Relaxed structures: Pnma Ni2Si(101) on P-6m2 WC(10-11)

2 cells of Ni2Si(101) on 6 of WC(10-11), with [010] along [10-1-2]; the film is strained by +2.5% and +1.9% in the plane and −2.5% along its normal. The learned potential PET-MAD placed the film on the substrate, for up to three pairs of terminations. DFT then relaxed up to 6 Å on each side of the interface, with the rest of the substrate held and the rest of the film rigid, and the same atoms of each slab alone.

The interface (42 C, 48 Ni, 24 Si and 42 W atoms), relaxed in r2SCAN+rVV10:
156
Lattice="0 7.5774 0 -8.7147 0 0 0 0 38.4" pbc="T T F"
C -5.812 2.945 7.315
C -2.908 2.945 7.315
C -0.003 2.945 7.315
C -7.265 6.734 7.315
C -4.36 6.734 7.315
C -1.455 6.734 7.315
W -7.26 1.397 7.601
W -4.355 1.397 7.601
W -1.45 1.397 7.601
W -8.713 5.185 7.601
W -5.808 5.185 7.601
W -2.903 5.185 7.601
C -5.81 0.858 9.157
C -2.905 0.858 9.157
C -0.001 0.858 9.157
C -7.263 4.646 9.157
C -4.358 4.646 9.157
C -1.453 4.646 9.157
W -5.811 3.023 9.45
W -2.906 3.023 9.45
W -0.001 3.023 9.45
W -7.263 6.812 9.45
W -4.358 6.812 9.45
W -1.453 6.812 9.45
C -7.264 2.512 11.053
C -4.359 2.512 11.053
C -1.454 2.512 11.053
C -5.811 6.301 11.053
C -2.906 6.301 11.053
C -0.001 6.301 11.053
W -5.81 0.901 11.357
W -2.905 0.901 11.357
W 0 0.901 11.357
W -7.262 4.69 11.357
W -4.357 4.69 11.357
W -1.452 4.69 11.357
C -7.262 0.393 12.936
C -4.357 0.393 12.936
C -1.452 0.393 12.936
C -5.81 4.182 12.936
C -2.905 4.182 12.936
C 0 4.182 12.936
W -7.262 2.566 13.249
W -4.357 2.566 13.249
W -1.452 2.566 13.249
W -5.81 6.355 13.249
W -2.905 6.355 13.249
W 0 6.355 13.249
C -8.711 2.059 14.821
C -5.805 2.062 14.832
C -2.907 2.065 14.826
C -7.258 5.849 14.811
C -1.449 5.849 14.815
C -4.356 5.851 14.825
W -7.256 0.452 15.124
W -4.357 0.454 15.13
W -1.453 0.452 15.127
W -8.708 4.226 15.116
W -5.804 4.232 15.127
W -2.902 4.235 15.126
C -7.255 3.724 16.708
C -4.355 3.734 16.728
C -1.437 3.729 16.684
C -5.801 7.529 16.692
C -2.905 7.537 16.718
C 0 7.533 16.697
W -8.701 2.105 17.026
W -2.918 2.114 17.026
W -7.246 5.893 16.98
W -4.352 5.907 17.011
W -1.433 5.901 16.994
W -5.803 2.122 17.059
C -8.684 5.413 18.481
C -5.812 5.409 18.474
C -7.272 1.601 18.607
C -4.361 1.606 18.624
C -1.459 1.588 18.579
C -2.837 5.406 18.584
W -1.459 3.776 18.811
W -7.295 3.842 18.876
W -4.355 3.841 18.908
W -8.666 7.535 18.87
W -5.817 7.536 18.882
W -2.862 7.574 18.877
Ni -1.774 1.812 20.509
Ni -2.233 5.58 20.488
Ni -4.308 1.632 20.614
Ni -7.471 1.697 20.631
Si -5.848 3.509 20.983
Ni -0.324 3.736 21.016
Ni -7.234 5.664 20.976
Ni -0.614 7.365 21.162
Si -5.925 0.019 21.307
Si -3.004 3.609 21.317
Ni -4.67 5.597 21.274
Si -2.933 7.486 21.58
Si -0.368 1.785 22.383
Si -0.386 5.533 22.4
Ni -7.29 3.629 22.698
Ni -7.483 7.553 22.816
Ni -2.703 1.847 22.857
Ni -2.708 5.457 22.908
Ni -4.7 3.637 22.996
Ni -4.665 7.502 23.134
Si -6.026 5.585 23.21
Si -6.04 1.786 23.367
Ni -0.982 3.668 23.577
Ni -1.124 7.448 23.592
Ni -8.043 1.821 24.448
Ni -7.993 5.566 24.407
Si -3.023 3.685 24.622
Si -3.025 7.457 24.744
Ni -4.317 1.8 24.891
Ni -4.363 5.568 24.867
Ni -6.318 3.703 24.978
Ni -6.351 7.478 25.001
Ni -1.752 1.796 25.262
Ni -1.734 5.552 25.268
Si -8.652 3.696 25.598
Si -8.663 7.473 25.554
Si -6.181 1.8 26.319
Si -6.181 5.589 26.319
Ni -4.439 3.69 26.604
Ni -4.439 7.478 26.604
Ni -8.526 1.795 26.922
Ni -8.526 5.584 26.922
Ni -1.781 3.68 26.982
Ni -1.781 7.468 26.982
Si -3.152 1.791 27.157
Si -3.152 5.579 27.157
Ni -6.838 3.694 27.481
Ni -6.838 7.482 27.481
Ni -5.096 1.794 28.328
Ni -5.096 5.583 28.328
Si -0.134 3.69 28.643
Si -0.134 7.479 28.643
Ni -1.511 1.794 28.776
Ni -3.41 3.687 28.845
Ni -1.511 5.583 28.776
Ni -3.41 7.475 28.845
Ni -7.473 1.797 29.097
Ni -7.473 5.586 29.097
Si -5.785 3.69 29.556
Si -5.785 7.478 29.556
Si -3.15 1.796 30.447
Si -3.15 5.585 30.447
Ni -1.58 3.688 30.525
Ni -1.58 7.477 30.525
Ni -5.74 1.795 30.829
Ni -7.743 3.691 30.756
Ni -5.74 5.583 30.829
Ni -7.743 7.479 30.756
Si -0.276 1.796 30.886
Si -0.276 5.585 30.886
Ni -4.143 3.691 31.142
Ni -4.143 7.48 31.142

The strained slab of Pnma Ni2Si(101) alone (48 Ni and 24 Si atoms), relaxed in r2SCAN+rVV10:
72
Lattice="0 7.5774 0 -8.7147 0 0 0 0 24" pbc="T T F"
Ni -2.008 1.774 6.753
Ni -2.008 5.563 6.753
Si -5.849 3.669 6.969
Si -5.849 7.458 6.969
Ni -0.393 3.668 7.114
Ni -0.393 7.457 7.114
Ni -7.094 1.775 7.161
Ni -7.094 5.563 7.161
Ni -4.588 1.775 7.395
Si -2.978 3.669 7.44
Ni -4.588 5.563 7.395
Si -2.978 7.457 7.44
Si -0.377 1.774 8.357
Si -0.377 5.563 8.357
Ni -7.32 3.67 8.797
Ni -7.32 7.458 8.797
Ni -2.721 1.773 9.06
Ni -4.638 3.669 9.114
Ni -2.721 5.562 9.06
Ni -4.638 7.458 9.114
Si -5.996 1.775 9.314
Si -5.996 5.564 9.314
Ni -1.002 3.668 9.621
Ni -1.002 7.457 9.621
Ni -8.02 1.776 10.438
Ni -8.02 5.565 10.438
Si -2.996 3.668 10.717
Si -2.996 7.456 10.717
Ni -4.352 1.775 10.946
Ni -4.352 5.564 10.946
Ni -6.335 3.674 11.032
Ni -6.335 7.463 11.032
Ni -1.718 1.771 11.323
Ni -1.718 5.56 11.323
Si -8.649 3.67 11.617
Si -8.649 7.459 11.617
Si -6.17 1.781 12.368
Si -6.17 5.57 12.368
Ni -4.428 3.67 12.653
Ni -4.428 7.459 12.653
Ni -8.516 1.776 12.971
Ni -1.771 3.66 13.03
Ni -8.516 5.564 12.971
Ni -1.771 7.449 13.03
Si -3.142 1.771 13.206
Si -3.142 5.56 13.206
Ni -6.827 3.674 13.53
Ni -6.827 7.463 13.53
Ni -5.086 1.775 14.377
Ni -5.086 5.563 14.377
Si -0.124 3.671 14.692
Si -0.124 7.459 14.692
Ni -1.501 1.775 14.825
Ni -1.501 5.563 14.825
Ni -3.399 3.667 14.893
Ni -3.399 7.456 14.893
Ni -7.463 1.778 15.146
Ni -7.463 5.567 15.146
Si -5.774 3.67 15.605
Si -5.774 7.459 15.605
Si -3.14 1.777 16.496
Si -3.14 5.566 16.496
Ni -1.57 3.669 16.574
Ni -1.57 7.458 16.574
Ni -7.733 3.671 16.805
Ni -7.733 7.46 16.805
Ni -5.73 1.776 16.878
Si -0.266 1.777 16.935
Ni -5.73 5.564 16.878
Si -0.266 5.565 16.935
Ni -4.133 3.672 17.191
Ni -4.133 7.461 17.191

The interface (42 C, 48 Ni, 24 Si and 42 W atoms), relaxed in r2SCAN+rVV10:
156
Lattice="0 7.5774 0 -8.7147 0 0 0 0 38.4" pbc="T T F"
C -5.812 2.945 7.254
C -2.908 2.945 7.254
C -0.003 2.945 7.254
C -7.265 6.734 7.254
C -4.36 6.734 7.254
C -1.455 6.734 7.254
W -7.26 1.397 7.54
W -4.355 1.397 7.54
W -1.45 1.397 7.54
W -8.713 5.185 7.54
W -5.808 5.185 7.54
W -2.903 5.185 7.54
C -5.81 0.858 9.097
C -2.905 0.858 9.097
C -0.001 0.858 9.097
C -7.263 4.646 9.097
C -4.358 4.646 9.097
C -1.453 4.646 9.097
W -5.811 3.023 9.389
W -2.906 3.023 9.389
W -0.001 3.023 9.389
W -7.263 6.812 9.389
W -4.358 6.812 9.389
W -1.453 6.812 9.389
C -7.264 2.512 10.992
C -4.359 2.512 10.992
C -1.454 2.512 10.992
C -5.811 6.301 10.992
C -2.906 6.301 10.992
C -0.001 6.301 10.992
W -5.81 0.901 11.296
W -2.905 0.901 11.296
W 0 0.901 11.296
W -7.262 4.69 11.296
W -4.357 4.69 11.296
W -1.452 4.69 11.296
C -7.262 0.393 12.875
C -4.357 0.393 12.875
C -1.452 0.393 12.875
C -5.81 4.182 12.875
C -2.905 4.182 12.875
C 0 4.182 12.875
W -7.262 2.566 13.189
W -4.357 2.566 13.189
W -1.452 2.566 13.189
W -5.81 6.355 13.189
W -2.905 6.355 13.189
W 0 6.355 13.189
C -8.709 2.062 14.769
C -5.807 2.057 14.757
C -2.896 2.059 14.759
C -7.263 5.846 14.768
C -4.352 5.845 14.761
C -1.446 5.852 14.768
W -7.259 0.445 15.068
W -4.349 0.442 15.056
W -1.442 0.447 15.067
W -8.711 4.237 15.069
W -5.809 4.236 15.061
W -2.896 4.236 15.062
C -7.26 3.729 16.638
C -4.347 3.727 16.624
C -5.805 7.51 16.628
C -2.887 7.524 16.623
C -1.448 3.743 16.655
C -8.7 7.523 16.691
W -5.791 2.109 16.937
W -2.879 2.11 16.944
W -4.354 5.896 16.948
W -8.692 2.113 16.962
W -7.271 5.898 16.968
W -1.44 5.916 16.968
C -4.337 1.597 18.426
C -7.21 1.605 18.507
C -5.824 5.362 18.464
C -2.912 5.42 18.487
C -1.376 1.61 18.59
C -0.023 5.405 18.599
W -2.95 0.04 18.784
W -4.282 3.719 18.779
W -7.258 3.756 18.816
W -1.402 3.787 18.804
W -5.82 7.571 18.775
W -0.003 0.002 18.878
Si -6.07 5.435 20.363
Si -2.917 5.558 20.441
Si -7.107 1.716 20.515
Ni -0.707 1.987 20.552
Ni -0.385 5.55 20.603
Ni -4.533 7.103 20.836
Ni -5.279 3.361 20.935
Si -3.671 1.611 21.147
Ni -2.607 3.513 21.05
Ni -2.086 7.502 21.094
Ni -7.135 7.186 21.265
Ni -7.573 3.749 21.407
Ni -5.576 1.414 22.333
Si -0.772 3.571 22.474
Ni -5.347 5.38 22.485
Si -0.429 7.294 22.549
Ni -1.984 5.47 22.682
Ni -1.907 1.626 22.838
Ni -8.03 1.682 22.97
Ni -3.957 3.344 23.013
Ni -3.791 7.289 23.013
Ni -8.001 5.417 23.161
Si -6.279 3.441 23.328
Si -6.235 7.194 23.474
Si -3.707 5.332 24.225
Si -3.745 1.54 24.301
Ni -1.944 3.552 24.479
Ni -1.875 7.263 24.488
Ni -6.072 1.573 24.799
Ni -6.057 5.292 24.846
Ni -7.999 3.474 24.86
Ni -8.017 7.303 24.871
Si -0.655 1.615 25.043
Si -0.634 5.378 25.101
Ni -4.376 7.215 25.439
Ni -4.368 3.451 25.458
Ni -2.659 1.565 26.269
Ni -2.659 5.354 26.269
Si -6.351 3.463 26.576
Si -6.351 7.252 26.576
Ni -7.714 1.568 26.728
Ni -7.714 5.357 26.728
Ni -0.984 3.462 26.766
Ni -0.984 7.251 26.766
Ni -5.096 1.568 27.141
Ni -5.096 5.357 27.141
Si -3.309 3.46 27.421
Si -3.309 7.249 27.421
Si -0.857 1.569 28.094
Si -0.857 5.357 28.094
Ni -7.814 3.464 28.41
Ni -7.814 7.253 28.41
Ni -3.193 1.565 28.733
Ni -3.193 5.354 28.733
Ni -5.109 3.464 28.858
Ni -5.109 7.253 28.858
Si -6.437 1.57 29.185
Ni -1.553 3.462 29.212
Si -6.437 5.359 29.185
Ni -1.553 7.25 29.212
Ni -8.487 1.569 30.121
Ni -8.487 5.358 30.121
Ni -4.715 1.571 30.629
Ni -6.819 3.462 30.636
Si -3.456 3.465 30.572
Ni -4.715 5.36 30.629
Ni -6.819 7.251 30.636
Si -3.456 7.253 30.572
Ni -2.065 1.569 30.904
Ni -2.065 5.357 30.904
Si -0.404 3.464 31.183
Si -0.404 7.252 31.183

The strained slab of Pnma Ni2Si(101) alone (48 Ni and 24 Si atoms), relaxed in r2SCAN+rVV10:
72
Lattice="0 7.5774 0 -8.7147 0 0 0 0 24" pbc="T T F"
Si -6.558 1.538 6.642
Si -6.558 5.327 6.642
Ni -4.933 3.432 6.851
Ni -4.933 7.221 6.85
Si -3.564 1.538 7.105
Ni -0.11 1.538 7.14
Ni -2.323 3.433 7.095
Si -3.564 5.327 7.105
Ni -0.11 5.327 7.14
Ni -2.323 7.221 7.095
Ni -7.185 3.433 7.705
Ni -7.185 7.221 7.706
Si -0.578 3.433 8.502
Si -0.578 7.221 8.503
Ni -5.409 1.538 8.6
Ni -5.409 5.327 8.6
Ni -1.945 1.538 8.83
Ni -1.944 5.327 8.83
Ni -3.816 3.432 9.059
Ni -3.816 7.221 9.059
Ni -7.917 1.539 9.406
Ni -7.918 5.326 9.406
Si -6.133 3.433 9.702
Si -6.132 7.221 9.703
Si -3.613 1.538 10.392
Si -3.613 5.327 10.392
Ni -1.795 3.432 10.575
Ni -1.795 7.221 10.575
Ni -5.96 1.538 11.04
Ni -5.96 5.327 11.04
Ni -7.923 3.433 11.101
Ni -7.924 7.221 11.1
Si -0.591 1.538 11.268
Si -0.591 5.327 11.268
Ni -4.271 3.432 11.564
Ni -4.272 7.221 11.564
Ni -2.592 1.536 12.443
Ni -2.592 5.325 12.443
Si -6.284 3.434 12.751
Si -6.284 7.223 12.751
Ni -7.646 1.539 12.903
Ni -0.917 3.433 12.941
Ni -7.646 5.327 12.903
Ni -0.917 7.222 12.941
Ni -5.029 1.539 13.316
Ni -5.029 5.327 13.316
Si -3.242 3.431 13.596
Si -3.242 7.219 13.596
Si -0.79 1.539 14.268
Si -0.79 5.328 14.268
Ni -7.747 3.435 14.585
Ni -7.747 7.224 14.585
Ni -3.125 1.536 14.907
Ni -3.125 5.325 14.907
Ni -5.042 3.435 15.033
Ni -5.042 7.224 15.033
Si -6.37 1.541 15.36
Ni -1.486 3.432 15.387
Si -6.37 5.33 15.36
Ni -1.486 7.221 15.387
Ni -8.42 1.54 16.295
Ni -8.42 5.329 16.295
Si -3.389 3.435 16.747
Si -3.389 7.224 16.747
Ni -4.648 1.542 16.804
Ni -6.752 3.433 16.811
Ni -4.648 5.33 16.804
Ni -6.752 7.222 16.811
Ni -1.998 1.539 17.079
Ni -1.998 5.328 17.079
Si -0.336 3.435 17.358
Si -0.336 7.223 17.358

The interface (42 C, 48 Ni, 24 Si and 42 W atoms), relaxed in r2SCAN+rVV10:
156
Lattice="0 7.5774 0 -8.7147 0 0 0 0 38.4" pbc="T T F"
C -5.812 2.945 7.127
C -2.908 2.945 7.127
C -0.003 2.945 7.127
C -7.265 6.734 7.127
C -4.36 6.734 7.127
C -1.455 6.734 7.127
W -7.26 1.397 7.413
W -4.355 1.397 7.413
W -1.45 1.397 7.413
W -8.713 5.185 7.413
W -5.808 5.185 7.413
W -2.903 5.185 7.413
C -5.81 0.858 8.969
C -2.905 0.858 8.969
C -0.001 0.858 8.969
C -7.263 4.646 8.969
C -4.358 4.646 8.969
C -1.453 4.646 8.969
W -5.811 3.023 9.261
W -2.906 3.023 9.261
W -0.001 3.023 9.261
W -7.263 6.812 9.261
W -4.358 6.812 9.261
W -1.453 6.812 9.261
C -7.264 2.512 10.865
C -4.359 2.512 10.865
C -1.454 2.512 10.865
C -5.811 6.301 10.865
C -2.906 6.301 10.865
C -0.001 6.301 10.865
W -5.81 0.901 11.169
W -2.905 0.901 11.169
W 0 0.901 11.169
W -7.262 4.69 11.169
W -4.357 4.69 11.169
W -1.452 4.69 11.169
C -7.262 0.393 12.748
C -4.357 0.393 12.748
C -1.452 0.393 12.748
C -5.81 4.182 12.748
C -2.905 4.182 12.748
C 0 4.182 12.748
W -7.262 2.566 13.061
W -4.357 2.566 13.061
W -1.452 2.566 13.061
W -5.81 6.355 13.061
W -2.905 6.355 13.061
W 0 6.355 13.061
C -5.806 2.055 14.636
C -2.907 2.062 14.643
C -0.004 2.057 14.63
C -7.259 5.842 14.629
C -4.352 5.846 14.64
C -1.457 5.849 14.636
W -7.261 0.445 14.928
W -4.355 0.444 14.941
W -1.458 0.447 14.936
W -5.803 4.231 14.935
W -2.905 4.235 14.943
W -0.002 4.234 14.932
C -7.262 3.72 16.484
C -4.358 3.719 16.54
C -1.45 3.738 16.529
C -5.803 7.511 16.506
C -0.005 7.515 16.479
C -2.911 7.524 16.56
W -5.809 2.104 16.824
W -2.916 2.114 16.838
W -0.011 2.11 16.818
W -7.242 5.893 16.805
W -4.344 5.898 16.84
W -1.463 5.912 16.825
C -8.701 5.401 18.309
C -7.277 1.588 18.351
C -4.385 1.598 18.406
C -1.494 1.614 18.413
C -5.768 5.382 18.372
C -2.893 5.409 18.461
W -7.285 3.758 18.629
W -8.683 7.567 18.619
W -4.336 3.766 18.724
W -1.489 3.791 18.671
W -5.768 7.551 18.668
W -2.885 7.573 18.749
Si -8.46 5.496 20.181
Si -7.523 1.638 20.309
Ni -2.038 1.869 20.316
Si -5.466 5.436 20.34
Ni -2.974 5.484 20.45
Si -4.531 1.833 20.455
Ni -0.068 3.395 20.806
Ni -7.025 7.097 20.785
Ni -6.214 3.368 20.889
Ni -0.625 7.524 20.963
Ni -4.616 7.312 21.199
Si -2.131 3.682 21.781
Si -2.521 7.392 21.97
Ni -4.362 4.048 22.152
Ni -0.336 5.423 22.279
Ni -6.085 1.471 22.436
Ni -3.413 1.791 22.477
Ni -0.869 1.761 22.482
Ni -6.428 5.442 22.495
Si -7.654 3.432 22.77
Si -7.737 7.408 22.858
Ni -2.651 5.471 23.094
Ni -1.011 7.308 23.83
Ni -0.891 3.649 23.93
Si -4.709 5.453 24.016
Si -4.706 1.653 24.259
Ni -5.971 3.554 24.252
Ni -5.977 7.325 24.316
Ni -7.991 1.655 24.351
Ni -7.953 5.469 24.439
Ni -3.387 3.527 24.602
Ni -3.411 7.368 24.576
Si -1.76 1.685 24.755
Si -1.558 5.473 25.061
Si -7.867 3.56 25.71
Si -7.867 7.349 25.71
Ni -6.104 1.69 26.002
Ni -6.104 5.479 26.002
Ni -1.478 3.556 26.33
Ni -1.478 7.345 26.33
Ni -3.441 1.658 26.389
Ni -3.441 5.447 26.389
Si -4.823 3.567 26.543
Si -4.823 7.355 26.543
Ni -8.496 1.665 26.914
Ni -8.496 5.454 26.914
Ni -6.795 3.565 27.729
Ni -6.795 7.354 27.729
Si -1.805 1.666 28.055
Si -1.805 5.455 28.055
Ni -5.103 1.667 28.21
Ni -3.194 3.559 28.204
Ni -5.103 5.456 28.21
Ni -3.194 7.348 28.204
Ni -0.451 3.561 28.537
Ni -0.451 7.349 28.537
Si -7.416 1.669 29.019
Si -7.416 5.458 29.019
Si -5.169 3.562 29.536
Si -5.169 7.351 29.536
Ni -3.252 1.666 29.937
Ni -3.252 5.455 29.937
Ni -0.673 1.667 30.172
Ni -0.673 5.455 30.172
Ni -7.414 3.562 30.284
Ni -7.414 7.351 30.284
Si -1.932 3.561 30.351
Si -1.932 7.35 30.351
Ni -5.689 1.667 30.677
Ni -5.689 5.456 30.677
Ni -3.974 3.562 31.319
Ni -3.974 7.351 31.319

The strained slab of Pnma Ni2Si(101) alone (48 Ni and 24 Si atoms), relaxed in r2SCAN+rVV10:
72
Lattice="0 7.5774 0 -8.7147 0 0 0 0 24" pbc="T T F"
Si -7.507 1.598 6.459
Si -7.5 5.387 6.461
Ni -0.014 3.493 6.658
Ni -0.014 7.281 6.658
Ni -2.661 1.597 6.881
Ni -2.683 5.386 6.891
Ni -6.282 3.487 6.952
Si -4.894 5.387 7.004
Ni -6.282 7.287 6.952
Si -4.866 1.598 7.052
Si -1.946 3.494 7.929
Si -1.946 7.278 7.929
Ni -0.411 1.598 8.208
Ni -0.411 5.387 8.206
Ni -4.213 3.512 8.275
Ni -4.212 7.26 8.274
Ni -6.465 1.6 8.664
Ni -6.455 5.388 8.665
Si -7.777 3.496 8.819
Si -7.777 7.28 8.819
Ni -2.685 1.597 9.273
Ni -2.671 5.385 9.289
Ni -0.996 3.489 10.004
Ni -0.996 7.278 10.004
Si -4.726 1.601 10.173
Si -4.721 5.389 10.173
Ni -6.043 3.498 10.37
Ni -6.043 7.288 10.37
Ni -8.061 1.595 10.517
Ni -8.055 5.384 10.515
Ni -3.462 3.487 10.802
Ni -3.462 7.283 10.802
Si -1.601 1.594 11.197
Si -1.589 5.383 11.209
Si -7.899 3.491 11.845
Si -7.899 7.279 11.845
Ni -6.137 1.621 12.137
Ni -6.137 5.409 12.137
Ni -3.473 1.589 12.524
Ni -1.51 3.487 12.465
Ni -3.473 5.377 12.524
Ni -1.51 7.276 12.465
Si -4.855 3.497 12.678
Si -4.855 7.286 12.678
Ni -8.528 1.596 13.049
Ni -8.528 5.385 13.049
Ni -6.827 3.496 13.865
Ni -6.827 7.285 13.865
Si -1.837 1.596 14.191
Si -1.837 5.385 14.191
Ni -5.135 1.598 14.346
Ni -3.226 3.49 14.34
Ni -5.135 5.386 14.346
Ni -3.226 7.279 14.34
Ni -0.483 3.491 14.673
Ni -0.483 7.28 14.673
Si -7.449 1.599 15.154
Si -7.449 5.388 15.154
Si -5.201 3.493 15.671
Si -5.201 7.282 15.671
Ni -3.284 1.597 16.072
Ni -3.284 5.386 16.072
Ni -0.706 1.597 16.308
Ni -0.706 5.386 16.308
Ni -7.446 3.493 16.419
Ni -7.446 7.282 16.419
Si -1.964 3.492 16.486
Si -1.964 7.28 16.486
Ni -5.721 1.598 16.812
Ni -5.721 5.386 16.812
Ni -4.006 3.493 17.454
Ni -4.006 7.282 17.454
